Relaxed structures: amorphous Hf72Pb20Ti8 oxide

A learned potential made each cell by melting and quenching, and DFT then relaxed it at 0 K.

A cell of the glass, with its volume free (Hf26O65Pb7Ti3), relaxed in r2SCAN+rVV10:
101
Lattice="11.1915 0 0 0 11.1915 0 0 0 11.1915" pbc="T T T"
O 5.859 3.462 0.135
O 7.629 5.774 0.174
O 8.914 8.839 0.185
O 0.85 8.063 0.478
Hf 4.151 7.435 0.58
O 6.053 8.257 0.616
Pb 5.307 10.629 0.634
O 8.536 3.564 0.697
O 0.449 2.416 0.873
Hf 1.244 6.045 0.869
Pb 9.489 1.515 0.954
Hf 1.444 10.001 1.012
O 2.518 4.325 1.248
O 4.95 5.58 1.249
O 10.248 5.992 1.151
O 3.589 9.32 1.28
Hf 6.809 4.514 1.659
Hf 2.195 2.374 1.97
O 2.295 0.375 2.053
O 2.839 6.83 2.111
O 10.954 10.628 2.214
O 4.998 0.216 2.725
O 0.867 5.543 2.846
O 6.852 2.861 2.942
O 3.922 3.041 2.939
Hf 3.821 5.115 2.905
O 8.358 5.121 2.888
Pb 9.267 9.246 2.874
Ti 10.133 5.756 2.986
O 1.756 9.019 2.986
O 9.515 1.769 3.302
Hf 3.286 10.371 3.519
O 5.738 5.189 3.571
O 1.127 2.438 3.652
O 10.499 7.443 3.681
Hf 0.004 0.653 3.892
Hf 5.348 1.83 3.964
Hf 1.473 7.235 3.97
O 10.241 4.244 4.144
Hf 8.47 3.318 4.155
O 3.369 6.227 4.495
O 4.404 9.012 4.523
O 1.641 10.917 4.674
O 9.763 10.612 4.788
O 3.822 0.777 4.875
O 6.903 0.969 4.994
O 0.873 5.718 5.447
O 5.056 3.392 5.511
Hf 0.501 3.737 5.466
O 7.736 4.795 5.513
Ti 6.016 5.056 5.472
Ti 3.899 7.682 5.619
O 2.095 8.033 5.747
O 0.206 1.562 5.842
Hf 8.602 0.471 5.975
O 8.844 2.493 6.023
Hf 2.19 1.087 6.111
O 2.34 3.233 6.101
O 5.655 6.794 6.117
Pb 5.335 10.711 6.66
O 7.554 10.47 7.148
O 10.852 4.05 7.274
O 3.449 5.786 7.345
O 4.201 8.495 7.342
O 3.705 1.621 7.398
Hf 3.92 3.697 7.354
Pb 8.689 6.584 7.49
O 5.827 4.693 7.576
Pb 1.246 6.286 7.575
O 2.066 10.784 7.567
O 9.797 0.794 7.936
Hf 9.379 2.864 7.987
Hf 5.097 6.736 8.222
O 9.876 9.487 8.641
O 7.536 2.148 8.709
O 6.968 7.511 8.732
Hf 0.288 10.825 8.694
O 8.416 4.621 8.824
Hf 3.1 9.369 8.871
O 1.233 1.478 9.013
O 1.14 8.812 8.988
O 4.616 10.843 8.979
O 2.555 3.906 9.111
O 4.748 2.864 9.178
Pb 8.05 10.951 9.219
Hf 3.338 1.198 9.346
Hf 6.554 3.759 9.39
O 9.498 6.824 9.727
O 5.257 5.505 9.827
O 4.224 8.002 9.791
O 10.18 2.964 9.865
Hf 0.991 3.081 10.205
Hf 10.572 8.48 10.244
O 2.559 10.675 10.429
O 0.388 5.011 10.49
Hf 9.508 4.877 10.702
Hf 7.537 7.586 10.677
O 11.183 10.504 10.696
Hf 3.911 4.286 10.778
O 2.863 6.143 10.786
O 2.983 2.273 11.091

A cell of the glass, with its volume free (Hf26O65Pb7Ti3), relaxed in r2SCAN+rVV10:
101
Lattice="11.1891 0 0 0 11.1891 0 0 0 11.1891" pbc="T T T"
O 6.926 5.883 0.128
Hf 7.006 7.972 0.215
Hf 2.898 5.932 0.29
O 9.258 0.516 0.38
Hf 10.772 6.777 0.424
Hf 9.942 9.838 0.432
O 3.224 10.743 0.408
Hf 7.172 11.181 0.358
Hf 4.961 2.834 0.678
Hf 1.708 0.863 0.826
O 8.751 7.208 1.019
O 9.897 4.999 1.23
Hf 4.26 9.282 1.367
O 6.828 3.76 1.504
O 3.022 7.676 1.502
Ti 8.042 5.182 1.588
O 8.004 9.613 1.664
O 3.258 1.901 1.784
O 0.963 6.033 1.759
O 5.691 7.811 1.83
O 10.67 8.506 1.793
O 7.469 1.122 2.036
O 5.677 10.715 2.017
O 3.297 5.038 2.207
O 0.987 0.093 2.51
O 5.163 2.525 2.857
O 1.036 3.29 2.88
O 7.538 6.261 3.02
Hf 9.056 8.067 3.023
Ti 4.598 0.642 3.179
Hf 2.945 3.376 3.222
O 8.879 3.909 3.153
Hf 10.808 4.776 3.229
Hf 2.166 6.933 3.243
O 3.658 10.017 3.19
Hf 7.247 2.744 3.357
Hf 7.489 10.744 3.503
O 10.112 6.634 3.834
Hf 5.966 7.182 3.792
O 9.339 9.876 3.946
Hf 1.942 10.565 4.029
O 7.044 8.745 4.132
Pb 10.38 1.385 4.151
O 1.468 8.566 4.184
O 3.071 1.15 4.27
O 3.945 6.913 4.297
O 8.175 1.25 4.419
O 1.311 5.552 4.415
O 5.763 0.369 4.48
O 6.466 3.532 5.001
O 10.803 3.656 5.084
O 3.304 4 5.186
O 6.123 6.148 5.593
Pb 11.055 8.718 5.948
O 1.139 10.769 5.861
Pb 4.52 2.031 6.132
Hf 1.336 4.252 6.056
Hf 4.081 6.101 6.23
O 10.095 1.215 6.389
Hf 6.73 4.519 6.706
Pb 9.524 3.242 7.058
O 1.735 2.591 7.232
O 2.373 5.649 7.186
O 4.347 7.775 7.151
Hf 0.496 0.711 7.449
O 6.813 2.593 7.443
O 11.136 4.953 7.398
O 5.028 4.892 7.682
O 0.875 7.895 7.934
Pb 7.908 10.311 8.239
O 10.892 10.276 8.264
O 7.577 5.225 8.41
O 4.533 1.665 8.459
Pb 8.952 6.953 8.458
O 5.466 10.364 8.552
O 10.862 2.247 8.747
Hf 1.004 6.058 8.714
Hf 4.808 8.484 8.909
O 1.959 0.515 8.962
Ti 6.25 1.978 9.03
Hf 1.695 2.713 9.421
O 6.624 7.503 9.366
O 3.073 9.387 9.367
Hf 1.004 9.276 9.47
O 7.667 0.869 9.561
Hf 3.881 0.156 9.692
Hf 5.794 5.407 9.721
O 10.374 5.865 9.791
O 1.945 4.665 9.94
O 6.262 3.421 10.104
O 4.245 6.824 10.127
O 10.449 8.434 10.275
O 8.126 9.549 10.425
O 1.433 7.17 10.506
O 3.176 2.029 10.582
Pb 9.602 2.577 10.712
O 5.514 1.09 10.923
O 5.547 9.429 10.963
O 0.632 2.293 11.128
O 4.372 4.562 11.081
O 0.592 10.511 11.087

A cell of the glass, with its volume free (Hf25O63Pb7Ti3), relaxed in r2SCAN+rVV10:
98
Lattice="11.0004 0 0 0 11.0004 0 0 0 11.0004" pbc="T T T"
O 3.257 6.806 0.065
O 3.759 4.136 0.305
O 4.24 9.737 0.643
Pb 7.965 1.069 0.815
O 7.236 8.68 0.954
O 3.757 1.345 1.144
O 0.739 1.288 1.161
O 6.245 3.048 1.201
O 0.95 5.138 1.208
Hf 8.578 7.01 1.168
Pb 0.131 9.324 1.195
O 6.71 6.027 1.36
Ti 4.469 3.117 1.561
Hf 2.852 5.673 1.626
O 9.445 4.972 1.775
O 10.372 7.24 2.332
Hf 2.157 1.237 2.461
O 4.517 4.885 2.62
O 3.093 7.531 2.573
Hf 3.982 9.539 2.699
O 9.22 9.598 2.746
O 1.98 10.149 2.675
O 2.833 3.089 2.822
Hf 7.221 9.319 2.849
Ti 10.823 5.463 2.995
O 5.783 10.751 2.966
O 5.467 8.222 3.144
O 7.92 7.338 3.24
Pb 8.293 3.255 3.306
Hf 5.995 6.281 3.355
O 1.802 5.48 3.623
O 10.694 3.615 3.684
O 3.516 0.453 4.01
O 0.957 1.127 4.147
O 5.14 2.729 4.321
O 6.943 4.782 4.321
Hf 9.711 8.256 4.284
Hf 3.546 3.995 4.537
O 9.899 6.027 4.511
Hf 2.516 7.184 4.509
O 0.792 8.216 4.522
O 3.305 9.087 4.744
Hf 5.355 0.709 4.766
O 4.272 5.935 4.761
Hf 1.453 10.204 4.772
O 7.839 9.641 4.87
O 7.382 1.406 4.97
Ti 0.409 2.63 5.002
O 10.423 10.127 5.169
O 6.458 7.041 5.48
O 1.898 3.409 5.656
Hf 8.85 0.243 5.754
O 8.493 3.722 5.805
Hf 8.215 5.788 5.814
O 10.21 1.752 6.075
Hf 6.41 3.259 6.147
O 8.863 7.749 6.121
O 5.516 10.035 6.05
O 3.044 7.276 6.447
O 4.404 4.038 6.45
Hf 7.057 8.663 6.643
O 5.231 1.544 6.655
O 2.032 10.321 6.725
Hf 4.791 6.072 6.818
Hf 3.837 9.159 6.891
O 6.597 5.095 7.102
O 7.95 10.601 7.419
O 9.244 5.568 7.565
O 5.342 7.908 7.609
Pb 9.397 3.261 7.835
O 7.252 2.489 7.896
O 10.436 8.751 8.193
Hf 6.138 0.841 8.338
Pb 3.038 3.446 8.503
O 3.507 5.682 8.488
O 2.796 8.632 8.538
O 7.82 8.253 8.59
Hf 1.084 9.865 8.562
O 10.504 0.28 8.666
O 4.702 10.35 8.729
Hf 9.549 7.024 8.874
Hf 8.96 9.952 9.338
O 0.325 6.038 9.518
Hf 2.154 6.994 9.5
O 4.914 1.788 9.634
O 1.929 0.429 9.722
O 7.3 0.073 9.89
O 0.801 3.289 9.881
O 1.128 8.664 10.191
Hf 0.059 1.455 10.331
Hf 3.808 0.26 10.358
O 8.826 5.718 10.414
Pb 5.565 8.257 10.369
Pb 6.445 4.62 10.586
O 9.399 8.22 10.65
O 9.465 2.722 10.87
Hf 10.535 4.55 10.892
O 9.731 10.909 10.99

A cell of the glass, with its volume free (Hf26O65Pb7Ti3), relaxed in r2SCAN+rVV10:
101
Lattice="11.2385 0 0 0 11.2385 0 0 0 11.2385" pbc="T T T"
Hf 9.704 10.689 0.062
O 8.475 1.396 0.273
Pb 4.534 1.719 0.439
O 0.096 0.649 0.496
O 6.557 7.984 0.611
O 3.357 8.97 0.75
O 5.7 5.534 1.044
O 10.616 9.09 0.954
O 6.48 2.824 1.149
O 0.52 6.608 1.228
Hf 4.727 7.494 1.331
O 0.2 3.736 1.538
Hf 7.841 6.508 1.601
Hf 7.116 9.641 1.68
Hf 0.135 1.909 2.083
O 8.898 10.707 2.082
Hf 7.795 1.564 2.222
O 3.969 3.211 2.188
O 9.172 5.313 2.355
O 8.339 8.2 2.503
O 6.376 0.157 2.566
Hf 5.648 4.201 2.631
O 3.294 7.044 2.615
Hf 11.172 5.378 2.66
O 5.312 9.062 2.683
Hf 2.634 9.196 2.797
Hf 10.264 9.109 2.944
O 9.636 1.886 2.988
O 0.841 9.943 3.061
O 6.431 6.167 3.301
O 1.605 1.83 3.352
O 6.997 3.005 3.549
O 3.447 10.767 3.635
O 10.899 7.378 3.835
O 1.754 4.949 3.863
Hf 3.183 2.838 4.03
O 4.408 4.597 4.272
Hf 5.322 10.656 4.303
O 10.677 4.421 4.493
Hf 3.186 6.335 4.503
O 4.731 1.669 4.621
O 2.678 8.377 4.638
O 9.503 9.487 4.785
O 6.62 8.911 5.137
O 6.976 0.413 5.203
Hf 6.696 6.82 5.212
O 8.662 6.519 5.272
Pb 10.559 1.503 5.439
Hf 6.543 2.427 5.453
Ti 0.969 4.603 5.698
O 8.573 2.582 5.755
O 2.287 3.282 5.839
Hf 9.139 4.54 5.837
O 7.002 4.615 5.839
O 4.7 6.872 5.831
Hf 10.202 7.732 5.753
Pb 2.205 10.261 5.88
O 1.991 6.159 6.094
Hf 8.005 10.135 6.146
O 4.522 10.535 6.297
O 10.848 5.952 6.633
O 10.918 3.425 6.728
O 9.543 0.025 6.76
O 0.401 8.574 7.032
O 5.684 2.85 7.221
O 9 8.66 7.21
O 6.687 6.672 7.396
Ti 4.862 6.98 7.669
O 8.821 4.723 7.855
Pb 3.402 3.256 8.001
Hf 6.804 4.393 8.003
Hf 1.19 6.863 7.972
O 7.129 10.693 7.979
O 3.091 7.523 8.096
Hf 10.479 10.129 8.13
O 0.807 0.052 8.165
O 1.519 4.791 8.201
Hf 5.054 10.552 8.248
O 4.728 5.237 8.359
Hf 10.769 4.385 8.509
O 5.226 8.598 8.775
O 7.569 2.757 9.144
O 3.303 10.403 9.196
O 10.866 6.256 9.27
O 9.536 0.258 9.408
Pb 7.767 7.972 9.43
O 5.557 0.71 9.632
Hf 7.564 0.819 9.583
Pb 1.165 1.435 9.828
O 10.699 2.987 9.834
O 1.319 8.058 9.802
O 10 9.105 9.833
O 6.781 5.251 9.886
Hf 3.207 8.589 9.937
O 4.271 3.603 10.438
Ti 5.06 5.184 10.452
O 4.136 6.825 10.679
Hf 10.887 7.472 10.94
Pb 8.688 3.68 10.968
O 7.612 10.282 11.025
O 8.977 6.792 11.217

A cell of the glass, with its volume free (Hf26O64Pb8Ti2), relaxed in r2SCAN+rVV10:
100
Lattice="11.2487 0 0 0 11.2487 0 0 0 11.2487" pbc="T T T"
Pb 5.357 8.011 0.015
Hf 3.104 3.379 0.313
Hf 7.129 0.023 0.398
Hf 9.862 8.593 0.536
Hf 3.169 0.167 0.655
O 8.494 1.427 0.849
O 10.593 4.041 0.759
O 9.098 6.769 0.91
Hf 6.039 4.268 0.961
Hf 1.753 8.058 0.993
O 6.695 6.212 1.096
O 4.194 4.891 1.341
O 5.412 0.185 1.416
O 8.041 9.746 1.491
O 1.292 0.722 1.849
O 1.75 3.756 1.772
O 0.944 6.365 1.84
O 3.528 1.858 1.919
Hf 9.371 2.834 1.867
O 0.059 9.085 1.855
O 2.656 9.796 1.903
O 7.893 4.14 1.967
Ti 0.311 4.869 2.496
O 3.17 7.505 2.455
O 5.873 2.964 2.553
Hf 8.244 6.142 2.672
O 10.99 2.555 3.079
Hf 0.777 10.531 3.141
Hf 1.875 2.322 3.183
O 9.927 5.241 3.217
O 5.671 8.682 3.214
Hf 4.937 1.312 3.417
Pb 3.444 5.563 3.447
Hf 7.378 9.557 3.381
O 8.536 7.876 3.546
Hf 3.775 9.101 3.6
O 8.613 2.412 3.783
O 10.165 10.975 3.82
Ti 7.094 3.425 3.896
O 3.777 11.07 3.947
O 6.58 0.157 4.013
O 1.183 4.404 4.177
O 7.244 5.187 4.268
O 3.513 2.588 4.436
O 1.146 0.912 4.488
O 1.672 9.33 4.508
Hf 10.302 1.486 4.782
O 5.999 2.593 5.131
O 7.907 9.65 5.338
Pb 9.968 8.573 5.425
O 3.96 8.345 5.525
O 1.498 6.738 5.729
Hf 7.061 0.143 6.018
O 8.694 1.206 6.109
O 4.814 5.482 6.06
Hf 4.315 3.645 6.167
O 10.202 3.704 6.218
Hf 0.646 5.007 6.174
Hf 2.146 8.516 6.277
Pb 2.17 1.071 6.642
O 11.193 1.279 6.633
O 2.368 4.065 6.715
Pb 8.423 5.069 6.672
O 10.221 6.496 6.742
Pb 5.725 7.48 6.878
O 5.409 0.521 7.128
O 2.126 10.228 7.481
O 7.25 10.106 7.682
Hf 9.721 2.106 7.777
O 10.191 9.019 7.796
O 4.929 3.35 8.006
O 7.981 3.128 8.068
O 1.558 7.885 8.248
O 0.686 5.446 8.336
O 4.483 8.913 8.349
Pb 2.947 5.725 8.637
Hf 10.793 7.273 8.68
O 9.364 0.517 8.817
Hf 5.581 10.636 8.771
Hf 8.791 9.872 8.975
O 10.974 2.784 9.222
Hf 6.366 2.903 9.251
Hf 2.638 9.353 9.314
O 9.671 5.551 9.467
O 6.37 6.837 9.573
O 9.004 7.948 9.828
O 6.466 1.019 9.867
Hf 0.012 4.446 10.099
O 6.933 9.821 10.212
O 4.085 10.647 10.215
O 2.023 4.572 10.387
O 7.292 4.251 10.51
Hf 7.984 6.19 10.491
O 0.195 7.705 10.734
O 3.005 7.809 10.665
Pb 11.245 0.753 10.824
O 2.451 1.659 10.768
O 5.009 3.161 10.843
O 1.609 10.233 10.811
O 9.675 10.276 10.796

A cell of the glass, with its volume free (Hf26O65Pb7Ti3), relaxed in r2SCAN+rVV10:
101
Lattice="11.1667 0 0 0 11.1667 0 0 0 11.1667" pbc="T T T"
O 8.19 4.817 0.068
Hf 10.249 4.718 0.226
O 4.256 7.956 0.695
O 1.118 8.383 0.706
O 2.311 10.973 0.666
O 7.958 1.916 0.828
O 5.151 11.094 0.844
O 10.862 0.689 0.913
O 3.505 4.913 0.874
Hf 7.756 6.692 0.936
Hf 6.822 3.593 1.05
Hf 4.058 1.726 1.082
O 6.042 5.663 1.126
O 0.785 5.271 1.164
O 2.131 2.49 1.512
O 9.687 6.31 1.593
Ti 4.323 6.353 1.553
Hf 3.86 9.706 1.598
O 9.951 3.351 1.7
Hf 0.691 10.175 1.693
Ti 9.424 1.512 1.9
Hf 0.442 7.127 2.051
O 10.328 8.85 2.139
O 5.189 2.955 2.245
O 8.527 11.009 2.313
Hf 2.171 4.279 2.438
O 2.516 6.5 2.531
O 7.462 7.744 2.677
O 3.691 0.451 2.855
O 2.268 9.39 2.865
O 7.333 4.046 2.955
Hf 8.7 9.29 3.192
O 4.641 8.868 3.411
O 4.847 6.281 3.472
O 0.521 11.124 3.524
O 9.518 1.896 3.749
Pb 5.897 0.349 3.771
Pb 9.435 4.36 3.783
O 0.761 4.514 3.843
O 3.511 3.868 3.933
Hf 5.587 4.332 3.993
O 0.773 7.636 4.006
Hf 2.988 7.572 4.191
Hf 2.49 10.898 4.371
Hf 6.171 7.694 4.638
O 7.218 9.51 4.591
O 5.655 2.394 4.849
O 1.926 1.599 4.94
O 9.731 9.168 4.951
Hf 10.891 1.148 5.065
O 6.92 5.796 5.059
O 4.152 0.187 5.496
O 2.304 9.075 5.489
Hf 3.647 2.486 5.553
O 2.392 6.247 5.701
O 4.45 7.647 5.818
Hf 0.198 8.401 5.828
Hf 0.903 4.74 5.854
O 10.98 2.919 5.984
O 5.101 4.459 6.045
O 10.892 6.447 6.052
O 9.341 0.406 6.191
Pb 7.613 2.072 6.25
O 0.653 10.823 6.228
O 6.734 0.031 6.521
O 7.04 8.068 6.542
Hf 8.291 9.74 6.475
O 2.544 3.849 6.56
O 8.928 4.6 7.035
Hf 6.942 5.168 7.118
Hf 3.768 5.484 7.145
Hf 3.27 8.551 7.316
O 4.179 1.898 7.425
O 9.84 8.333 7.416
Hf 4.996 0.017 7.51
O 1.15 8.793 7.818
O 0.325 4.787 7.924
Hf 9.927 6.188 7.855
Ti 1.208 10.623 7.935
O 2.991 10.591 7.884
O 5.513 6.314 8.01
Pb 10.258 2.888 8.169
O 6.503 3.517 8.189
O 5.024 9.187 8.161
O 2.945 6.955 8.336
O 7.989 6.456 8.396
O 7.884 9.618 8.518
Hf 6.651 7.956 8.602
O 3.701 4.41 8.871
O 5.746 0.815 9.146
Hf 4.834 2.782 9.127
O 0.588 0.555 9.253
Pb 9.767 8.758 9.783
O 10.323 6.3 9.882
Pb 2.008 5.539 9.961
O 3.167 1.947 10.337
O 0.203 3.262 10.418
O 7.482 7.949 10.617
Pb 7.068 0.008 10.762
Hf 1.26 1.598 10.898
O 5.53 2.67 11.008
